Relaxed structures: RbGaHf2O6

Biaxial strain was applied to RbGaHf2O6 in the (110) plane. Positive strain is tensile. Indices refer to the conventional cell of the ordered crystal (P4/mmm). The atoms and the rest of the lattice relaxed, so that the only stress is the imposed one.

RbGaHf2O6 (P4/mmm), +1.5% biaxial strain in the (110) plane, relaxed in r2SCAN (VASP):
{"group": "Cmmm", "cell": {"a": 8.372, "b": 8.567, "c": 4.104}, "sites": [["Ga", "2a", 0, 0, 0], ["Hf", "4e", 0.25, 0.25, 0], ["O", "4f", 0.25, 0.25, 0.5], ["O", "4g", 0.2275, 0, 0], ["O", "4i", 0, 0.2248, 0], ["Rb", "2c", 0, 0.5, 0.5]]}

RbGaHf2O6 (P4/mmm), +1.5% biaxial strain in the (110) plane, relaxed in PBEsol (VASP):
{"group": "Cmmm", "cell": {"a": 8.354, "b": 8.548, "c": 4.104}, "sites": [["Ga", "2a", 0, 0, 0], ["Hf", "4e", 0.25, 0.25, 0], ["O", "4f", 0.25, 0.25, 0.5], ["O", "4g", 0.2281, 0, 0], ["O", "4i", 0, 0.2257, 0], ["Rb", "2c", 0, 0.5, 0.5]]}

RbGaHf2O6 (P4/mmm), +3% biaxial strain in the (110) plane, relaxed in r2SCAN (VASP):
{"group": "Cmmm", "cell": {"a": 8.306, "b": 8.694, "c": 4.164}, "sites": [["Ga", "2a", 0, 0, 0], ["Hf", "4e", 0.25, 0.25, 0], ["O", "4f", 0.25, 0.25, 0.5], ["O", "4g", 0.2283, 0, 0], ["O", "4i", 0, 0.2233, 0], ["Rb", "2c", 0, 0.5, 0.5]]}

RbGaHf2O6 (P4/mmm), +3% biaxial strain in the (110) plane, relaxed in PBEsol (VASP):
{"group": "Cmmm", "cell": {"a": 8.291, "b": 8.675, "c": 4.165}, "sites": [["Ga", "2a", 0, 0, 0], ["Hf", "4e", 0.25, 0.25, 0], ["O", "4f", 0.25, 0.25, 0.5], ["O", "4g", 0.2287, 0, 0], ["O", "4i", 0, 0.2243, 0], ["Rb", "2c", 0, 0.5, 0.5]]}

RbGaHf2O6 (P4/mmm), +4.5% biaxial strain in the (110) plane, relaxed in r2SCAN (VASP):
{"group": "Cmmm", "cell": {"a": 8.246, "b": 8.82, "c": 4.225}, "sites": [["Ga", "2a", 0, 0, 0], ["Hf", "4e", 0.25, 0.25, 0], ["O", "4f", 0.25, 0.25, 0.5], ["O", "4g", 0.2289, 0, 0], ["O", "4i", 0, 0.2218, 0], ["Rb", "2c", 0, 0.5, 0.5]]}

RbGaHf2O6 (P4/mmm), +4.5% biaxial strain in the (110) plane, relaxed in PBEsol (VASP):
{"group": "Cmmm", "cell": {"a": 8.234, "b": 8.801, "c": 4.225}, "sites": [["Ga", "2a", 0, 0, 0], ["Hf", "4e", 0.25, 0.25, 0], ["O", "4f", 0.25, 0.25, 0.5], ["O", "4g", 0.2291, 0, 0], ["O", "4i", 0, 0.223, 0], ["Rb", "2c", 0, 0.5, 0.5]]}

RbGaHf2O6 (P4/mmm), +4.5% biaxial strain in the (110) plane, other dimensions held, relaxed in r2SCAN (VASP):
{"group": "Cmmm", "cell": {"a": 8.441, "b": 8.82, "c": 4.225}, "sites": [["Ga", "2a", 0, 0, 0], ["Hf", "4e", 0.25, 0.25, 0], ["O", "4f", 0.25, 0.25, 0.5], ["O", "4g", 0.2256, 0, 0], ["O", "4i", 0, 0.2222, 0], ["Rb", "2c", 0, 0.5, 0.5]]}

RbGaHf2O6 (P4/mmm), +4.5% biaxial strain in the (110) plane, other dimensions held, relaxed in PBEsol (VASP):
{"group": "Cmmm", "cell": {"a": 8.422, "b": 8.801, "c": 4.225}, "sites": [["Ga", "2a", 0, 0, 0], ["Hf", "4e", 0.25, 0.25, 0], ["O", "4f", 0.25, 0.25, 0.5], ["O", "4g", 0.2259, 0, 0], ["O", "4i", 0, 0.2234, 0], ["Rb", "2c", 0, 0.5, 0.5]]}
